Relaxed crystal structures

Li2RhH3 (Cmmm), relaxed in r2SCAN:
{"group": "Cmmm", "cell": {"a": 3.84, "b": 8.782, "c": 2.866}, "sites": [["Li", "4i", 0, 0.1496, 0], ["Rh", "2c", 0.5, 0, 0.5], ["H", "2d", 0, 0, 0.5], ["H", "4i", 0, 0.3766, 0]]}

LiBeH3 (Pnma), relaxed in r2SCAN:
{"group": "Pnma", "cell": {"a": 4.509, "b": 6.255, "c": 4.375}, "sites": [["Be", "4b", 0, 0, 0.5], ["Li", "4c", 0.0527, 0.25, 0.9893], ["H", "4c", 0.4815, 0.25, 0.0752], ["H", "8d", 0.2938, 0.0384, 0.7075]]}

Li2CoH7 (P42nm), relaxed in r2SCAN:
{"group": "P4_2nm", "cell": {"a": 4.762, "c": 6.016}, "sites": [["Co", "2a", 0, 0, 0], ["Li", "4b", 0, 0.5, 0.2706], ["H", "2a", 0, 0, 0.2443], ["H", "4c", 0.2216, 0.2216, 0.0259], ["H", "4c", 0.0689, 0.0689, 0.7594], ["H", "4c", 0.275, 0.275, 0.5087]]}

Li4Ni3H12 (Im-3m), relaxed in r2SCAN:
{"group": "Im-3m", "cell": {"a": 6.402}, "sites": [["Ni", "6b", 0, 0.5, 0.5], ["Li", "8c", 0.25, 0.25, 0.25], ["H", "12d", 0.25, 0, 0.5], ["H", "12e", 0.265, 0, 0]]}

Li3Co2H9 (P-3m1), relaxed in r2SCAN:
{"group": "P-3m1", "cell": {"a": 4.507, "c": 5.487}, "sites": [["Li", "1a", 0, 0, 0], ["Li", "2d", "1/3", "2/3", 0.6496], ["Co", "2d", "1/3", "2/3", 0.1609], ["H", "3e", 0.5, 0, 0], ["H", "6i", 0.182, 0.818, 0.3233]]}

Li3CoH6 (R-3), no spin, relaxed in r2SCAN:
{"group": "R-3", "cell": {"a": 7.599, "c": 9.042}, "sites": [["Co", "3a", 0, 0, 0], ["Co", "3b", 0, 0, 0.5], ["Li", "18f", 0.9541, 0.2205, 0.2961], ["H", "18f", 0.8491, 0.8215, 0.0959], ["H", "18f", 0.1452, 0.1797, 0.4032]]}
